Relaxed surfaces of RhZn2Ga (Cmme)

Miller indices refer to the conventional cell with roughly a = 5.2 Å, b = 8.2 Å, c = 5.2 Å. A slab's termination, or an adsorbate's site, needn't be the most stable one. Unless it was free, the lattice is the bulk crystal's, which may come from another functional.

A (011) slab (10 Ga, 10 Rh and 20 Zn atoms), relaxed in r2SCAN+rVV10:
40
Lattice="5.097 0 0 0 9.7478 0 0 0 23.3987" pbc="T T F"
Ga 2.549 5.785 7.133
Ga 2.549 1.133 7.159
Zn 1.247 3.497 7.151
Zn 3.85 3.497 7.151
Zn 1.233 8.399 7.271
Zn 3.864 8.399 7.271
Rh 0 1.046 7.392
Rh 0 6.073 7.606
Rh 2.549 7.234 9.321
Ga 0 2.431 9.378
Zn 1.297 0.048 9.483
Zn 3.8 0.048 9.483
Zn 1.293 4.857 9.488
Zn 3.804 4.857 9.488
Rh 2.549 2.52 9.746
Ga 0 7.424 9.672
Rh 0 3.724 11.538
Ga 2.549 8.585 11.517
Zn 1.26 1.362 11.699
Zn 3.837 1.362 11.699
Zn 1.277 6.235 11.699
Zn 3.82 6.235 11.699
Ga 2.549 3.886 11.881
Rh 0 8.747 11.861
Rh 2.549 0.203 13.653
Ga 0 5.047 13.727
Zn 1.297 2.675 13.916
Zn 3.8 2.675 13.916
Zn 1.293 7.614 13.91
Zn 3.804 7.614 13.91
Ga 0 0.292 14.021
Rh 2.549 5.237 14.078
Rh 0 6.398 15.793
Rh 0 1.677 16.007
Zn 1.233 4.072 16.128
Zn 3.864 4.072 16.128
Ga 2.549 1.59 16.239
Zn 1.247 8.974 16.248
Zn 3.85 8.974 16.248
Ga 2.549 6.686 16.265

A (001) slab (12 Ga, 12 Rh and 24 Zn atoms), relaxed in r2SCAN+rVV10:
48
Lattice="5.097 0 0 0 8.2749 0 0 0 29.7966" pbc="T T F"
Zn 1.274 0 7.378
Zn 3.823 0 7.378
Ga 2.549 2.107 8.218
Ga 0 6.168 8.218
Rh 0 1.944 8.742
Rh 2.549 6.331 8.742
Zn 1.274 4.137 9.438
Zn 3.823 4.137 9.438
Zn 1.274 0 9.896
Zn 3.823 0 9.896
Rh 2.549 2.105 10.86
Rh 0 6.17 10.86
Ga 0 2.088 11.207
Ga 2.549 6.187 11.207
Zn 1.274 4.137 12.212
Zn 3.823 4.137 12.212
Zn 1.274 0 12.404
Zn 3.823 0 12.404
Ga 2.549 2.119 13.419
Ga 0 6.156 13.419
Rh 0 2.045 13.819
Rh 2.549 6.23 13.819
Zn 1.274 4.137 14.84
Zn 3.823 4.137 14.84
Zn 1.274 0 14.956
Zn 3.823 0 14.956
Rh 2.549 2.093 15.978
Rh 0 6.182 15.978
Ga 0 2.018 16.378
Ga 2.549 6.257 16.378
Zn 1.274 4.137 17.392
Zn 3.823 4.137 17.392
Zn 1.274 0 17.585
Zn 3.823 0 17.585
Ga 2.549 2.05 18.59
Ga 0 6.225 18.59
Rh 0 2.032 18.937
Rh 2.549 6.243 18.937
Zn 1.274 4.137 19.9
Zn 3.823 4.137 19.9
Zn 1.274 0 20.358
Zn 3.823 0 20.358
Rh 2.549 2.194 21.054
Rh 0 6.081 21.054
Ga 0 2.03 21.578
Ga 2.549 6.245 21.578
Zn 1.274 4.137 22.419
Zn 3.823 4.137 22.419

A (010) slab (6 Ga, 6 Rh and 12 Zn atoms), relaxed in r2SCAN+rVV10 with the first 8 atoms held:
24
Lattice="5.097 0 0 0 5.1522 0 0 0 24.6837" pbc="T T F"
Zn 1.274 0 11.307
Zn 3.823 0 11.307
Zn 1.274 2.576 11.307
Zn 3.823 2.576 11.307
Ga 2.549 1.117 13.376
Rh 0 1.471 13.376
Rh 2.549 3.681 13.376
Ga 0 4.035 13.376
Zn 1.274 0 7.058
Zn 3.823 0 7.058
Zn 1.274 2.576 7.144
Zn 3.823 2.576 7.144
Ga 0 1.072 9.207
Rh 2.549 1.513 9.241
Rh 0 3.639 9.241
Ga 2.549 4.081 9.207
Zn 1.274 2.576 15.439
Zn 3.823 2.576 15.439
Zn 1.274 0 15.494
Zn 3.823 0 15.494
Rh 2.549 1.44 17.376
Rh 0 3.712 17.376
Ga 0 1.175 17.674
Ga 2.549 3.977 17.674
